Relaxed surfaces of Ca13Ba2Pt6In3 (C2/m)

Miller indices refer to the conventional cell with roughly a = 26.2 Å, b = 11.3 Å, c = 9.4 Å, beta = 93.5°. A slab's termination, or an adsorbate's site, needn't be the most stable one. Unless it was free, the lattice is the bulk crystal's, which may come from another functional.

A (100) slab with Ba8Ca5In3Pt6 beyond the crystal's formula (Ba14Ca44In12Pt24), relaxed in r2SCAN:
94
Lattice="9.3259 0 0 0 11.3427 0 0 0 41.1688" pbc="T T F"
Ba 1.327 0 7.595
Ba 6.128 2.128 8.086
Ba 6.128 9.215 8.086
Pt 4.074 0 8.696
Ba 2.337 5.671 8.764
In 0.155 2.699 9.638
In 0.155 8.644 9.638
Ba 7.66 5.671 9.705
Pt 4.878 4.259 9.872
Pt 4.878 7.084 9.872
Ca 3.247 1.979 10.718
Ca 3.247 9.363 10.718
Pt 5.723 0 10.82
Ca 8.655 0 11.311
Ca 6.551 2.778 11.803
Ca 6.551 8.564 11.803
Ca 4.499 5.671 12.413
Ca 0.51 3.731 12.805
Ca 0.51 7.611 12.805
Pt 7.434 5.671 12.924
Ca 5.577 0 13.708
Pt 8.322 1.415 13.992
In 3.629 2.831 14.018
In 3.629 8.512 14.018
Pt 8.322 9.927 13.992
Ca 1.714 0 14.266
Ca 6.771 3.684 15.131
Pt 9.15 5.671 15.062
Ca 6.771 7.659 15.131
Ca 2.684 5.671 15.673
Ca 0.713 2.791 16.139
Ca 0.713 8.551 16.139
Ca 7.968 0 16.644
Pt 1.57 0 17.238
Ca 3.966 1.866 17.193
Ca 3.966 9.476 17.193
Ba 9.012 5.671 18.22
In 7.091 2.655 18.397
Pt 2.439 4.145 18.368
Pt 2.439 7.198 18.368
In 7.091 8.688 18.397
Ba 5.184 5.671 18.499
Pt 3.255 0 19.481
Ca 0.893 1.917 19.522
Ca 0.893 9.426 19.522
Ca 6.149 0 20.088
Ca 4.152 2.836 20.584
Ca 4.152 8.507 20.584
Ca 2.154 5.671 21.081
Ca 7.41 3.755 21.647
Ca 7.41 7.588 21.647
Pt 5.048 5.671 21.688
Ba 3.12 0 22.67
Pt 5.864 1.526 22.801
In 1.212 3.016 22.771
In 1.212 8.326 22.771
Pt 5.864 9.817 22.801
Ba 8.617 0 22.948
Pt 6.734 5.671 23.931
Ca 4.337 3.805 23.976
Ca 4.337 7.538 23.976
Ca 0.335 5.671 24.525
Ca 7.59 2.88 25.029
Ca 7.59 8.463 25.029
Ca 5.619 0 25.496
Ca 1.532 1.987 26.038
Ca 1.532 9.355 26.038
Pt 8.48 0 26.106
Ca 6.589 5.671 26.903
In 4.674 2.841 27.151
Pt 9.307 4.256 27.177
Pt 9.307 7.087 27.177
In 4.674 8.502 27.151
Ca 2.726 5.671 27.461
Pt 0.869 0 28.245
Ca 7.793 1.94 28.364
Ca 7.793 9.403 28.364
Ca 3.804 0 28.756
Ca 1.752 2.893 29.366
Ca 1.752 8.45 29.366
Ca 8.974 5.671 29.858
Pt 2.581 5.671 30.349
Ca 5.056 3.692 30.451
Ca 5.056 7.651 30.451
Pt 3.425 1.413 31.297
Pt 3.425 9.93 31.297
Ba 0.644 0 31.464
In 8.148 2.972 31.531
In 8.148 8.37 31.531
Ba 5.966 0 32.404
Pt 4.229 5.671 32.472
Ba 2.175 3.544 33.083
Ba 2.175 7.799 33.083
Ba 6.976 5.671 33.574

A (100) slab with Ba8Ca11In3Pt6 beyond the crystal's formula (Ba10Ca24In6Pt12), relaxed in r2SCAN:
52
Lattice="9.3259 0 0 0 11.3427 0 0 0 29.9772" pbc="T T F"
Ba 6.925 0 7.711
Ba 4.124 3.169 7.897
Ba 4.124 8.174 7.897
Ca 1.987 5.671 9.376
Ca 7.516 3.857 9.536
Pt 4.962 5.671 9.507
Ca 7.516 7.486 9.536
Ba 3.163 0 10.143
Pt 5.924 1.533 10.282
Pt 5.924 9.81 10.282
In 1.228 2.938 10.628
In 1.228 8.404 10.628
Ba 8.676 0 10.91
Ca 4.37 3.727 11.698
Pt 6.717 5.671 11.741
Ca 4.37 7.615 11.698
Ca 0.29 5.671 12.427
Ca 7.584 2.865 12.857
Ca 7.584 8.477 12.857
Ca 5.532 0 13.259
Ca 1.568 1.949 13.817
Ca 1.568 9.394 13.817
Pt 8.433 0 13.953
Ca 6.575 5.671 14.72
In 4.663 2.819 14.989
Pt 0 4.229 14.989
Pt 0 7.114 14.989
In 4.663 8.523 14.989
Ca 2.751 5.671 15.258
Pt 0.893 0 16.025
Ca 7.757 1.949 16.161
Ca 7.757 9.394 16.161
Ca 3.794 0 16.718
Ca 1.741 2.865 17.12
Ca 1.741 8.477 17.12
Ca 9.036 5.671 17.55
Pt 2.609 5.671 18.236
Ca 4.956 3.727 18.279
Ca 4.956 7.615 18.279
Ba 0.65 0 19.067
In 8.098 2.938 19.349
In 8.098 8.404 19.349
Pt 3.402 1.533 19.695
Pt 3.402 9.81 19.695
Ba 6.163 0 19.835
Ca 1.81 3.857 20.441
Ca 1.81 7.486 20.441
Pt 4.364 5.671 20.47
Ca 7.339 5.671 20.602
Ba 5.202 3.169 22.08
Ba 5.202 8.174 22.08
Ba 2.401 0 22.266

A (100) slab with Ba4Ca10In2Pt4 beyond the crystal's formula (Ba8Ca36In8Pt16), relaxed in r2SCAN:
68
Lattice="9.3259 0 0 0 11.3427 0 0 0 34.3283" pbc="T T F"
Ba 6.488 3.029 7.977
Ba 6.488 8.314 7.977
Ca 9.126 0 8.067
Ca 4.42 5.671 9.438
Ca 0.626 3.772 9.479
Pt 7.339 5.671 9.485
Ca 0.626 7.571 9.479
Ca 5.697 0 10.436
Pt 8.359 1.432 10.372
Pt 8.359 9.911 10.372
In 3.658 2.781 10.576
In 3.658 8.562 10.576
Ca 1.801 0 10.955
Ca 6.804 3.639 11.65
Pt 9.128 5.671 11.588
Ca 6.804 7.703 11.65
Ca 2.622 5.671 12.362
Ca 0.718 2.773 12.749
Ca 0.718 8.57 12.749
Ca 8.011 0 13.217
Ca 3.975 1.864 13.785
Ca 3.975 9.479 13.785
Pt 1.575 0 13.858
Ba 8.987 5.671 14.791
In 7.095 2.646 14.956
Pt 2.424 4.137 14.964
Ba 5.187 5.671 15.047
Pt 2.424 7.206 14.964
In 7.095 8.697 14.956
Pt 3.259 0 16.085
Ca 0.889 1.916 16.132
Ca 0.889 9.427 16.132
Ca 6.16 0 16.654
Ca 4.152 2.836 17.164
Ca 4.152 8.507 17.164
Ca 2.144 5.671 17.675
Ca 7.414 3.756 18.196
Pt 5.044 5.671 18.244
Ca 7.414 7.587 18.196
Ba 3.116 0 19.281
Pt 5.879 1.534 19.364
In 1.208 3.025 19.372
In 1.208 8.317 19.372
Pt 5.879 9.808 19.364
Ba 8.643 0 19.537
Ca 4.328 3.807 20.543
Pt 6.729 5.671 20.471
Ca 4.328 7.535 20.543
Ca 0.292 5.671 21.111
Ca 7.585 2.898 21.58
Ca 7.585 8.444 21.58
Ca 5.681 0 21.966
Pt 8.501 0 22.74
Ca 1.499 2.032 22.678
Ca 1.499 9.311 22.678
Ca 6.502 5.671 23.373
In 4.645 2.89 23.752
In 4.645 8.452 23.752
Ca 2.606 5.671 23.892
Pt 9.27 4.24 23.957
Pt 9.27 7.103 23.957
Pt 0.964 0 24.844
Ca 7.677 1.899 24.85
Ca 7.677 9.443 24.85
Ca 3.883 0 24.89
Ca 8.503 5.671 26.262
Ba 1.815 2.643 26.351
Ba 1.815 8.7 26.351

A (100) slab with Ba6Ca11In3Pt6 beyond the crystal's formula (Ba8Ca24In6Pt12), relaxed in r2SCAN:
50
Lattice="9.3259 0 0 0 11.3427 0 0 0 28.982" pbc="T T F"
Ba 3.237 2.738 7.579
Ba 3.237 8.605 7.579
Ca 1.019 0 8.811
Pt 3.955 0 8.993
Ca 6.486 1.779 9.1
Ca 6.486 9.563 9.1
Ba 7.463 5.671 9.742
In 0.193 2.727 10.135
Pt 4.851 4.078 10.076
Ba 2.161 5.671 10.099
Pt 4.851 7.265 10.076
In 0.193 8.615 10.135
Pt 5.713 0 11.261
Ca 3.345 1.897 11.28
Ca 3.345 9.445 11.28
Ca 8.611 0 11.925
Ca 6.606 2.881 12.3
Ca 6.606 8.462 12.3
Ca 4.626 5.671 12.837
Ca 0.51 3.738 13.348
Ca 0.51 7.605 13.348
Pt 7.466 5.671 13.379
Ca 5.586 0 14.2
Pt 8.303 1.448 14.491
In 3.64 2.848 14.491
In 3.64 8.494 14.491
Pt 8.303 9.895 14.491
Ca 1.695 0 14.782
Ca 6.771 3.738 15.634
Pt 9.14 5.671 15.603
Ca 6.771 7.605 15.634
Ca 2.654 5.671 16.145
Ca 0.675 2.881 16.682
Ca 0.675 8.462 16.682
Ca 7.995 0 17.057
Pt 1.568 0 17.72
Ca 3.936 1.897 17.702
Ca 3.936 9.445 17.702
In 7.088 2.727 18.847
In 7.088 8.615 18.847
Pt 2.43 4.078 18.906
Ba 5.119 5.671 18.883
Pt 2.43 7.265 18.906
Ba 9.144 5.671 19.24
Ca 0.794 1.779 19.882
Ca 0.794 9.563 19.882
Pt 3.326 0 19.989
Ca 6.262 0 20.171
Ba 4.044 2.738 21.403
Ba 4.044 8.605 21.403

A (100) slab with Ba4 beyond the crystal's formula (Ba8Ca26In6Pt12), relaxed in r2SCAN:
52
Lattice="9.3259 0 0 0 11.3427 0 0 0 29.9772" pbc="T T F"
Ba 4.112 3.165 7.918
Ba 4.112 8.177 7.918
Ca 6.493 0 8.015
Ca 1.988 5.671 9.381
Ca 7.528 3.839 9.504
Pt 4.973 5.671 9.501
Ca 7.528 7.504 9.504
Ba 3.197 0 10.257
Pt 5.921 1.574 10.341
Pt 5.921 9.769 10.341
In 1.237 2.954 10.662
In 1.237 8.389 10.662
Ba 8.684 0 10.816
Ca 4.37 3.75 11.722
Pt 6.728 5.671 11.714
Ca 4.37 7.592 11.722
Ca 0.294 5.671 12.43
Ca 7.596 2.859 12.831
Ca 7.596 8.483 12.831
Ca 5.568 0 13.272
Ca 1.564 1.947 13.834
Ca 1.564 9.396 13.834
Pt 8.449 0 13.931
Ca 6.583 5.671 14.703
In 4.663 2.82 14.989
Pt 0 4.228 14.989
Pt 0 7.114 14.989
In 4.663 8.523 14.989
Ca 2.743 5.671 15.274
Pt 0.876 0 16.046
Ca 7.762 1.947 16.143
Ca 7.762 9.396 16.143
Ca 3.758 0 16.705
Ca 1.73 2.859 17.146
Ca 1.73 8.483 17.146
Ca 9.032 5.671 17.547
Ca 4.956 3.75 18.255
Pt 2.597 5.671 18.263
Ca 4.956 7.592 18.255
Ba 0.642 0 19.161
In 8.089 2.954 19.315
In 8.089 8.389 19.315
Pt 3.405 1.574 19.637
Pt 3.405 9.769 19.637
Ba 6.129 0 19.72
Ca 1.798 3.839 20.473
Pt 4.353 5.671 20.477
Ca 1.798 7.504 20.473
Ca 7.338 5.671 20.596
Ca 2.832 0 21.963
Ba 5.214 3.165 22.059
Ba 5.214 8.177 22.059

A (100) slab with Ba12Ca5In3Pt6 beyond the crystal's formula (Ba18Ca44In12Pt24), relaxed in r2SCAN:
98
Lattice="11.3427 0 0 0 18.6519 0 0 0 28.982" pbc="T T F"
Ba 2.888 15.217 7.525
Ba 8.477 15.275 7.57
Ba 8.549 6.037 7.681
Ba 0.482 8.104 8.171
Ba 0.04 17.764 8.247
Pt 0.011 14.595 8.912
Ca 1.92 3.276 8.972
Pt 11.147 5.271 9.098
Ca 9.573 12.111 9.08
Ca 9.56 2.837 9.173
Ca 1.801 12.161 9.167
Ba 5.322 7.083 9.57
Ba 5.698 11.148 9.837
Ba 5.717 1.842 9.854
In 8.645 9.002 9.943
Pt 7.214 4.503 10.149
Pt 4.109 13.808 10.07
Pt 7.243 13.794 10.05
Ba 5.644 16.545 10.084
In 8.635 18.441 10.145
In 2.745 18.585 10.094
Pt 4.194 4.452 10.371
In 2.742 9.265 10.395
Ca 1.875 15.341 11.198
Ca 9.461 15.312 11.221
Pt 0.033 3.626 11.318
Ca 1.908 6.041 11.313
Ca 9.392 6.013 11.334
Pt 11.314 12.928 11.266
Ca 0.016 0.7 11.875
Ca 11.283 9.994 11.875
Ca 2.857 2.731 12.297
Ca 8.483 12.076 12.296
Ca 8.473 2.735 12.357
Ca 2.859 12.08 12.383
Ca 5.679 14.043 12.792
Ca 5.692 4.793 12.877
Ca 7.573 8.822 13.242
Ca 3.737 18.153 13.329
Pt 5.699 1.881 13.393
Ca 3.768 8.808 13.399
Pt 5.68 11.209 13.383
Ca 7.607 18.142 13.352
Ca 0.012 3.752 14.223
Ca 11.319 13.053 14.201
In 2.827 15.002 14.424
In 8.497 15.017 14.446
Pt 1.432 1.012 14.492
Pt 9.911 1.033 14.49
In 2.846 5.68 14.536
Pt 9.892 10.335 14.459
Pt 1.451 10.363 14.523
In 8.516 5.695 14.558
Ca 0.024 7.645 14.781
Ca 11.331 16.945 14.759
Pt 5.644 0.164 15.589
Ca 3.735 2.555 15.63
Pt 5.662 9.488 15.599
Ca 7.575 11.89 15.583
Ca 7.606 2.545 15.653
Ca 3.77 11.875 15.74
Ca 5.65 15.905 16.105
Ca 5.663 6.655 16.19
Ca 8.484 8.618 16.599
Ca 2.869 17.962 16.625
Ca 2.86 8.621 16.686
Ca 8.485 17.966 16.685
Ca 11.327 1.345 17.107
Ca 0.06 10.703 17.107
Ca 1.951 14.685 17.648
Pt 0.029 7.77 17.716
Ca 9.435 14.656 17.669
Pt 11.31 17.071 17.664
Ca 1.882 5.385 17.761
Ca 9.468 5.356 17.784
In 8.6 11.432 18.587
Pt 7.149 16.246 18.611
In 2.708 2.257 18.836
Pt 4.129 16.195 18.833
In 8.597 2.113 18.888
Ba 5.699 4.152 18.898
Pt 4.1 6.903 18.932
Pt 7.233 6.889 18.912
In 2.698 11.696 19.039
Ba 5.626 0.203 19.128
Ba 5.645 9.55 19.145
Ba 6.021 13.614 19.411
Ca 9.542 8.537 19.815
Ca 1.782 17.861 19.809
Ca 1.77 8.586 19.902
Pt 0.196 15.427 19.884
Ca 9.423 17.421 20.01
Pt 11.332 6.102 20.07
Ba 11.302 2.933 20.735
Ba 10.861 12.594 20.811
Ba 2.794 14.66 21.301
Ba 2.866 5.422 21.412
Ba 8.455 5.48 21.457

A (100) slab with Ba10Ca8In4Pt8 beyond the crystal's formula (Ba14Ca34In10Pt20), relaxed in r2SCAN:
78
Lattice="9.3259 0 0 0 11.3427 0 0 0 36.8176" pbc="T T F"
Ba 8.191 0 7.634
Ba 3.709 2.115 8.087
Ba 3.709 9.227 8.087
Pt 1.615 0 8.681
Ba 9.239 5.671 8.729
In 7.053 2.698 9.689
Ba 5.255 5.671 9.694
In 7.053 8.645 9.689
Pt 2.469 4.272 9.84
Pt 2.469 7.071 9.84
Ca 0.825 2.03 10.674
Ca 0.825 9.313 10.674
Pt 3.261 0 10.799
Ca 6.138 0 11.285
Ca 4.113 2.83 11.826
Ca 4.113 8.513 11.826
Ca 2.048 5.671 12.382
Ca 7.404 3.792 12.834
Ca 7.404 7.55 12.834
Pt 5.014 5.671 12.935
Ba 3.129 0 13.899
Pt 5.877 1.539 14.048
In 1.2 3.001 14.044
In 1.2 8.342 14.044
Pt 5.877 9.804 14.048
Ba 8.618 0 14.115
Ca 4.338 3.8 15.215
Pt 6.736 5.671 15.155
Ca 4.338 7.543 15.215
Ca 0.337 5.671 15.777
Ca 7.606 2.871 16.213
Ca 7.606 8.471 16.213
Ca 5.616 0 16.748
Pt 8.483 0 17.325
Ca 1.538 1.974 17.273
Ca 1.538 9.369 17.273
Ca 6.598 5.671 18.11
In 4.663 2.825 18.409
Pt 0 4.255 18.409
Pt 0 7.088 18.409
In 4.663 8.518 18.409
Ca 2.728 5.671 18.708
Pt 0.843 0 19.493
Ca 7.788 1.974 19.545
Ca 7.788 9.369 19.545
Ca 3.71 0 20.07
Ca 1.72 2.871 20.605
Ca 1.72 8.471 20.605
Ca 8.989 5.671 21.041
Ca 4.988 3.8 21.603
Ca 4.988 7.543 21.603
Pt 2.59 5.671 21.663
Ba 0.708 0 22.703
Pt 3.449 1.539 22.77
In 8.126 3.001 22.773
In 8.126 8.342 22.773
Pt 3.449 9.804 22.77
Ba 6.197 0 22.919
Pt 4.312 5.671 23.882
Ca 1.922 3.792 23.983
Ca 1.922 7.55 23.983
Ca 7.278 5.671 24.436
Ca 5.213 2.83 24.992
Ca 5.213 8.513 24.992
Ca 3.188 0 25.532
Pt 6.065 0 26.019
Ca 8.501 2.03 26.143
Ca 8.501 9.313 26.143
Pt 6.856 4.272 26.978
Pt 6.856 7.071 26.978
In 2.273 2.698 27.128
Ba 4.071 5.671 27.124
In 2.273 8.645 27.128
Pt 7.71 0 28.137
Ba 0.087 5.671 28.089
Ba 5.617 2.115 28.731
Ba 5.617 9.227 28.731
Ba 1.135 0 29.183

A (100) slab with Ba8CaInPt2 beyond the crystal's formula (Ba14Ca40In10Pt20), relaxed in r2SCAN:
84
Lattice="9.3259 0 0 0 11.3427 0 0 0 38.8843" pbc="T T F"
Ba 2.422 0 7.695
Ba 8.969 3.199 7.902
Ba 8.969 8.143 7.902
Pt 0.487 5.671 9.539
Ca 6.846 5.671 9.485
Ca 3.045 3.846 9.58
Ca 3.045 7.496 9.58
Ba 7.989 0 10.133
Pt 1.444 1.507 10.276
Pt 1.444 9.836 10.276
In 6.072 2.947 10.735
In 6.072 8.396 10.735
Ba 4.206 0 10.924
Ca 9.233 3.665 11.696
Ca 9.233 7.677 11.696
Pt 2.212 5.671 11.756
Ca 5.046 5.671 12.487
Ca 3.111 2.819 12.918
Ca 3.111 8.524 12.918
Ca 1.052 0 13.251
Ca 6.391 1.887 13.905
Ca 6.391 9.456 13.905
Pt 3.97 0 13.994
In 0.191 2.644 15.005
Ba 2.074 5.671 14.967
In 0.191 8.698 15.005
Pt 4.827 4.127 15.109
Pt 4.827 7.215 15.109
Ba 7.601 5.671 15.17
Pt 5.706 0 16.196
Ca 3.297 1.861 16.276
Ca 3.297 9.482 16.276
Ca 8.659 0 16.769
Ca 6.579 2.792 17.263
Ca 6.579 8.551 17.263
Ca 4.595 5.671 17.804
Ca 0.504 3.687 18.294
Ca 0.504 7.656 18.294
Pt 7.467 5.671 18.359
Ca 5.575 0 19.147
Pt 8.303 1.404 19.442
In 3.64 2.853 19.442
In 3.64 8.49 19.442
Pt 8.303 9.939 19.442
Ca 1.706 0 19.738
Pt 9.14 5.671 20.526
Ca 6.777 3.687 20.591
Ca 6.777 7.656 20.591
Ca 2.685 5.671 21.08
Ca 0.702 2.792 21.621
Ca 0.702 8.551 21.621
Ca 7.947 0 22.116
Ca 3.984 1.861 22.608
Ca 3.984 9.482 22.608
Pt 1.575 0 22.689
Ba 9.005 5.671 23.714
Pt 2.453 4.127 23.775
Pt 2.453 7.215 23.775
In 7.089 2.644 23.88
Ba 5.206 5.671 23.917
In 7.089 8.698 23.88
Pt 3.311 0 24.89
Ca 0.889 1.887 24.98
Ca 0.889 9.456 24.98
Ca 6.229 0 25.634
Ca 4.169 2.819 25.967
Ca 4.169 8.524 25.967
Ca 2.235 5.671 26.397
Pt 5.068 5.671 27.129
Ca 7.373 3.665 27.188
Ca 7.373 7.677 27.188
Ba 3.075 0 27.961
In 1.209 2.947 28.149
In 1.209 8.396 28.149
Pt 5.836 1.507 28.608
Pt 5.836 9.836 28.608
Ba 8.618 0 28.751
Ca 4.235 3.846 29.304
Pt 6.794 5.671 29.345
Ca 4.235 7.496 29.304
Ca 0.434 5.671 29.399
Ba 7.638 3.199 30.982
Ba 7.638 8.143 30.982
Ba 4.858 0 31.19

A (100) slab with Ba10Ca12In4Pt8 beyond the crystal's formula (Ba14Ca38In10Pt20), relaxed in r2SCAN:
82
Lattice="9.3259 0 0 0 11.3427 0 0 0 37.8206" pbc="T T F"
Ba 9.215 2.68 7.573
Ba 9.215 8.663 7.573
Ba 6.81 5.671 8.302
Pt 0.568 5.671 8.909
Ca 2.992 3.887 9.114
Ca 2.992 7.456 9.114
Ba 4.062 0 9.589
Pt 1.409 1.49 10.035
Pt 1.409 9.852 10.035
In 6.037 2.947 10.191
In 6.037 8.396 10.191
Ba 7.952 0 10.255
Ca 9.233 3.733 11.202
Ca 9.233 7.61 11.202
Pt 2.234 5.671 11.258
Ca 5.106 5.671 11.895
Ca 3.175 2.72 12.293
Ca 3.175 8.623 12.293
Ca 1.197 0 12.831
Pt 4.035 0 13.419
Ca 6.378 1.9 13.4
Ca 6.378 9.443 13.4
Ba 2.115 5.671 14.395
In 0.189 2.649 14.484
In 0.189 8.694 14.484
Pt 4.846 4.132 14.566
Pt 4.846 7.211 14.566
Ba 7.603 5.671 14.668
Pt 5.706 0 15.681
Ca 3.308 1.856 15.709
Ca 3.308 9.487 15.709
Ca 8.643 0 16.237
Ca 6.571 2.796 16.749
Ca 6.571 8.546 16.749
Ca 4.589 5.671 17.273
Ca 0.508 3.686 17.752
Pt 7.458 5.671 17.838
Ca 0.508 7.657 17.752
Ca 5.574 0 18.627
Pt 8.303 1.405 18.91
In 3.64 2.844 18.91
In 3.64 8.499 18.91
Pt 8.303 9.938 18.91
Ca 1.707 0 19.194
Pt 9.148 5.671 19.982
Ca 6.773 3.686 20.068
Ca 6.773 7.657 20.068
Ca 2.692 5.671 20.548
Ca 0.709 2.796 21.072
Ca 0.709 8.546 21.072
Ca 7.963 0 21.583
Pt 1.575 0 22.14
Ca 3.972 1.856 22.111
Ca 3.972 9.487 22.111
Ba 9.004 5.671 23.153
In 7.091 2.649 23.337
Pt 2.435 4.132 23.255
Pt 2.435 7.211 23.255
In 7.091 8.694 23.337
Ba 5.165 5.671 23.425
Pt 3.245 0 24.402
Ca 0.902 1.9 24.42
Ca 0.902 9.443 24.42
Ca 6.084 0 24.989
Ca 4.105 2.72 25.527
Ca 4.105 8.623 25.527
Ca 2.175 5.671 25.926
Ca 7.373 3.733 26.618
Pt 5.046 5.671 26.563
Ca 7.373 7.61 26.618
Ba 8.654 0 27.566
In 1.244 2.947 27.63
In 1.244 8.396 27.63
Pt 5.871 1.49 27.786
Pt 5.871 9.852 27.786
Ba 3.218 0 28.232
Ca 4.289 3.887 28.706
Ca 4.289 7.456 28.706
Pt 6.713 5.671 28.912
Ba 0.471 5.671 29.519
Ba 7.391 2.68 30.248
Ba 7.391 8.663 30.248

A (100) slab with Ba4Ca12Pt6 beyond the crystal's formula (Ba8Ca38In6Pt18), relaxed in r2SCAN:
70
Lattice="9.3259 0 0 0 11.3427 0 0 0 35.7656" pbc="T T F"
Ba 0.573 5.671 7.812
Ca 3.674 1.858 7.992
Ca 3.674 9.485 7.992
Ba 5.298 5.671 9.074
Pt 2.609 4.137 9.293
Pt 2.609 7.205 9.293
Pt 3.264 0 10.147
Ca 0.922 1.984 10.235
Ca 0.922 9.358 10.235
Ca 6.142 0 10.755
Ca 4.087 2.868 11.4
Ca 4.087 8.475 11.4
Ca 2.006 5.671 11.755
Pt 5.068 5.671 12.308
Ca 7.419 3.82 12.358
Ca 7.419 7.523 12.358
Ba 3.113 0 13.34
Pt 5.885 1.519 13.424
Pt 5.885 9.823 13.424
In 1.197 3.014 13.495
In 1.197 8.329 13.495
Ba 8.63 0 13.616
Pt 6.723 5.671 14.617
Ca 4.361 3.802 14.691
Ca 4.361 7.541 14.691
Ca 0.328 5.671 15.243
Ca 7.6 2.866 15.702
Ca 7.6 8.477 15.702
Ca 5.607 0 16.215
Ca 1.536 1.976 16.742
Ca 1.536 9.367 16.742
Pt 8.474 0 16.811
Ca 6.599 5.671 17.592
In 4.663 2.823 17.883
Pt 0 4.258 17.883
Pt 0 7.085 17.883
In 4.663 8.52 17.883
Ca 2.727 5.671 18.173
Pt 0.852 0 18.955
Ca 7.789 1.976 19.024
Ca 7.789 9.367 19.024
Ca 3.719 0 19.55
Ca 1.726 2.866 20.064
Ca 1.726 8.477 20.064
Ca 8.998 5.671 20.522
Ca 4.965 3.802 21.074
Pt 2.603 5.671 21.148
Ca 4.965 7.541 21.074
Ba 0.696 0 22.149
Pt 3.441 1.519 22.341
In 8.129 3.014 22.27
In 8.129 8.329 22.27
Pt 3.441 9.823 22.341
Ba 6.213 0 22.425
Ca 1.907 3.82 23.408
Ca 1.907 7.523 23.408
Pt 4.258 5.671 23.457
Ca 7.32 5.671 24.01
Ca 5.239 2.868 24.365
Ca 5.239 8.475 24.365
Ca 3.184 0 25.01
Ca 8.404 1.984 25.53
Ca 8.404 9.358 25.53
Pt 6.062 0 25.619
Pt 6.717 4.137 26.473
Pt 6.717 7.205 26.473
Ba 4.028 5.671 26.691
Ca 5.652 1.858 27.774
Ca 5.652 9.485 27.774
Ba 8.753 5.671 27.953

A (100) slab with Ba2Ca12In2Pt4 beyond the crystal's formula (Ba6Ca38In8Pt16), relaxed in r2SCAN:
68
Lattice="9.3259 0 0 0 11.3427 0 0 0 34.3283" pbc="T T F"
Ba 9.257 0 7.777
Ca 6.612 3.079 8.372
Ca 6.612 8.264 8.372
Ca 4.443 5.671 9.321
Ca 0.581 3.81 9.508
Pt 7.327 5.671 9.547
Ca 0.581 7.533 9.508
Ca 5.638 0 10.293
Pt 8.294 1.452 10.314
Pt 8.294 9.891 10.314
In 3.656 2.782 10.515
In 3.656 8.561 10.515
Ca 1.761 0 10.985
Pt 9.122 5.671 11.643
Ca 6.776 3.642 11.709
Ca 6.776 7.701 11.709
Ca 2.652 5.671 12.333
Ca 0.709 2.783 12.765
Ca 0.709 8.56 12.765
Ca 7.975 0 13.166
Ca 3.969 1.86 13.77
Ca 3.969 9.483 13.77
Pt 1.558 0 13.852
Ba 8.997 5.671 14.812
In 7.094 2.641 14.965
Pt 2.433 4.137 14.956
Pt 2.433 7.205 14.956
In 7.094 8.702 14.965
Ba 5.189 5.671 15.072
Pt 3.255 0 16.074
Ca 0.889 1.92 16.131
Ca 0.889 9.423 16.131
Ca 6.155 0 16.647
Ca 4.152 2.836 17.164
Ca 4.152 8.507 17.164
Ca 2.148 5.671 17.681
Ca 7.414 3.752 18.197
Ca 7.414 7.591 18.197
Pt 5.048 5.671 18.255
Ba 3.114 0 19.256
Pt 5.87 1.534 19.372
In 1.209 3.031 19.363
In 1.209 8.312 19.363
Pt 5.87 9.809 19.372
Ba 8.632 0 19.516
Pt 6.745 5.671 20.476
Ca 4.334 3.812 20.558
Ca 4.334 7.531 20.558
Ca 0.328 5.671 21.163
Ca 7.594 2.889 21.564
Ca 7.594 8.454 21.564
Ca 5.651 0 21.995
Ca 1.527 2.029 22.619
Ca 1.527 9.313 22.619
Pt 8.507 0 22.685
Ca 6.542 5.671 23.343
In 4.647 2.89 23.813
In 4.647 8.453 23.813
Pt 0.009 4.219 24.014
Ca 2.665 5.671 24.035
Pt 0.009 7.123 24.014
Pt 0.976 0 24.781
Ca 7.723 1.862 24.821
Ca 7.723 9.481 24.821
Ca 3.86 0 25.007
Ca 1.691 2.593 25.956
Ca 1.691 8.75 25.956
Ba 8.372 5.671 26.552
